Relaxed surfaces of Ag2Ga2Te3Se (C2)

Miller indices refer to the conventional cell with roughly a = 13.5 Å, b = 6.4 Å, c = 6.3 Å, beta = 116.9°. A slab's termination, or an adsorbate's site, needn't be the most stable one. Unless it was free, the lattice is the bulk crystal's, which may come from another functional.

A (110) slab (6 Ag, 6 Ga, 3 Se and 9 Te atoms), relaxed in r2SCAN with the first 10 atoms held:
24
Lattice="6.2384 0 0 -3.0161 6.7096 0 0 0 30.1787" pbc="T T F"
Te 0 2.121 11.827
Ag -1.602 4.217 12.776
Te 0.158 6.291 13.351
Ag 1.602 1.743 14.097
Se 3.119 3.776 14.927
Ga 1.65 5.673 15.424
Te -0.158 1.067 16.14
Ga 4.588 3.134 16.78
Te 0 5.098 17.403
Ag 1.415 0.485 18.351
Te 0.634 3.328 7.418
Ag 4.752 2.001 8.187
Ag -1.077 4.916 8.825
Se 3.005 0.704 9.418
Ga 1.548 2.703 9.76
Te 3.046 4.769 10.554
Ga 4.598 0.161 11.208
Te 3.194 2.555 18.929
Ag 1.403 4.525 19.756
Se 2.99 6.647 20.368
Ga 4.677 1.953 21.022
Ga -1.283 6.213 21.618
Te -0.124 3.942 21.978
Te 2.959 1.337 22.877

A (101) slab (10 Ag, 10 Ga, 5 Se and 15 Te atoms), relaxed in r2SCAN:
40
Lattice="6.3209 0 0 0 17.0496 0 0 0 23.2673" pbc="T T F"
Te 4.581 16.987 6.787
Te 4.439 4.619 7.057
Se 4.93 13.04 7.236
Te 4.632 8.96 7.339
Ag 5.637 2.258 7.775
Ga 5.827 15.166 7.94
Ag 5.981 6.618 8.043
Ga 5.885 11.063 8.101
Ag 3.633 0.492 9.329
Ga 3.195 4.643 9.275
Te 1.613 2.495 9.362
Ag 3.322 13.27 9.369
Se 1.805 6.709 9.487
Ga 3.092 8.742 9.469
Te 1.663 11.001 9.544
Te 1.496 15.385 9.553
Ga 0.069 2.479 11.48
Te 4.719 4.529 11.488
Ag 0.012 6.769 11.462
Se 4.994 0.455 11.634
Te 4.6 8.98 11.634
Ag 0.012 11.191 11.805
Te 4.719 13.43 11.779
Ga 0.069 15.48 11.787
Te 1.496 2.574 13.715
Te 1.663 6.959 13.723
Ga 3.092 9.218 13.798
Se 1.805 11.25 13.781
Ag 3.633 0.418 13.939
Ag 3.322 4.689 13.898
Te 1.613 15.465 13.905
Ga 3.195 13.316 13.992
Ga 5.885 6.897 15.167
Ag 5.981 11.341 15.225
Ga 5.827 2.793 15.327
Ag 5.637 15.701 15.492
Te 4.632 9 15.928
Se 4.93 4.919 16.032
Te 4.439 13.34 16.21
Te 4.581 0.972 16.48

A (110) slab (6 Ag, 6 Ga, 3 Se and 9 Te atoms), relaxed in r2SCAN with the first 11 atoms held:
24
Lattice="6.2384 0 0 -3.0161 6.7096 0 0 0 30.2974" pbc="T T F"
Ag 1.602 1.743 11.946
Se 3.119 3.776 12.776
Ga 1.65 5.673 13.273
Te -0.158 1.067 13.989
Ga 4.588 3.134 14.629
Te 0 5.098 15.252
Ag 1.415 0.485 16.2
Te 3.174 2.559 16.775
Ag 1.602 4.72 17.522
Se 6.135 0.044 18.351
Ga 4.666 1.941 18.849
Se 3.056 0.862 7.375
Te 3.108 4.936 8.128
Ga 1.991 2.643 8.436
Ga 4.594 0.142 9.06
Te -0.131 2.234 9.809
Ag -1.811 4.402 10.509
Te 0.167 6.278 11.208
Te -0.195 4.097 19.538
Ga -1.756 6.109 20.295
Te 2.872 1.483 20.74
Ag 1.831 4.047 21.359
Ag 4.626 0.144 22.137
Te 3.731 5.456 22.702

A (11-1) slab (6 Ag, 6 Ga, 3 Se and 9 Te atoms), relaxed in r2SCAN with the first 8 atoms held:
24
Lattice="7.3563 0 0 -2.0829 7.1458 0 0 0 25.718" pbc="T T F"
Te 0.623 1.003 11.64
Ga 0.776 3.636 11.76
Ag 3.328 7.033 11.764
Se 3.108 4.376 11.888
Ga 4.296 3.604 13.887
Te -0.563 4.424 13.887
Te 4.241 0.974 14.039
Ag 1.625 0.049 14.078
Te 3.478 4.616 6.775
Se 0.629 0.771 7.508
Ag 1.35 3.39 7.94
Ga 3.788 6.832 7.915
Ag 4.084 3.917 9.39
Ga 1.81 0.034 9.479
Te 4.258 1.005 9.455
Te -0.463 4.56 9.64
Te 3.097 4.591 16.002
Ga 5.482 0.064 16.192
Se 0.427 0.941 16.305
Ag 0.34 3.766 16.479
Ga -0.19 6.839 17.733
Ag 4.819 3.422 17.763
Te 4.197 0.778 18.363
Te -0.464 4.664 18.961

A (001) slab (6 Ag, 6 Ga, 3 Se and 9 Te atoms), relaxed in r2SCAN with the first 10 atoms held:
24
Lattice="6.3209 0 0 -3.1604 6.6428 0 0 0 30.3797" pbc="T T F"
Ag 0.006 4.809 12.063
Te 1.49 0.266 12.758
Ga 3.028 2.3 13.396
Se 1.696 4.249 14.052
Ga 3.028 6.198 14.708
Te 4.65 1.589 15.346
Ag 0.006 3.688 16.041
Te -1.818 5.665 16.831
Ag 3.166 0.999 17.621
Te 1.49 3.099 18.317
Te -1.674 4.074 7.214
Se 1.662 1.463 8.332
Ga -0.527 5.946 8.493
Ga 3.059 3.298 9.117
Te 1.587 5.423 9.858
Ag 0.111 0.953 10.42
Te 4.502 2.821 11.279
Ga 3.044 5.109 18.961
Se 4.882 0.453 19.574
Ga -0.05 2.348 20.34
Te -1.527 4.516 20.861
Ag 2.858 0.437 21.204
Ag 2.921 3.199 22.139
Te 0.88 1.659 22.661
